Relaxed crystal structures

TaCo8 (P-31m), relaxed in r2SCAN:
{"group": "P-31m", "cell": {"a": 4.41, "c": 6.21}, "sites": [["Ta", "1a", 0, 0, 0], ["Co", "2c", "1/3", "2/3", 0], ["Co", "6k", 0.3396, 0, 0.339]]}

Co2TaGa (Fm-3m), relaxed in r2SCAN:
{"group": "Fm-3m", "cell": {"a": 5.909}, "sites": [["Ta", "4a", 0, 0, 0], ["Ga", "4b", 0.5, 0.5, 0.5], ["Co", "8c", 0.25, 0.25, 0.25]]}

TaMn2Co3Sb3 (Imm2), relaxed in r2SCAN:
{"group": "Imm2", "cell": {"a": 4.155, "b": 12.485, "c": 5.891}, "sites": [["Ta", "2a", 0, 0, 0], ["Mn", "4d", 0, 0.3351, -0.0022], ["Sb", "2a", 0, 0, 0.5007], ["Sb", "4d", 0, 0.3279, 0.497], ["Co", "2b", 0, 0.5, 0.2647], ["Co", "4d", 0, 0.1609, 0.2393]]}

TaFe2Co3Sb3 (Imm2), relaxed in r2SCAN:
{"group": "Imm2", "cell": {"a": 4.121, "b": 12.477, "c": 5.842}, "sites": [["Ta", "2a", 0, 0, 0], ["Fe", "4d", 0, 0.3347, -0.0014], ["Sb", "2a", 0, 0, 0.4996], ["Sb", "4d", 0, 0.3292, 0.4981], ["Co", "2b", 0, 0.5, 0.2542], ["Co", "4d", 0, 0.1659, 0.2483]]}
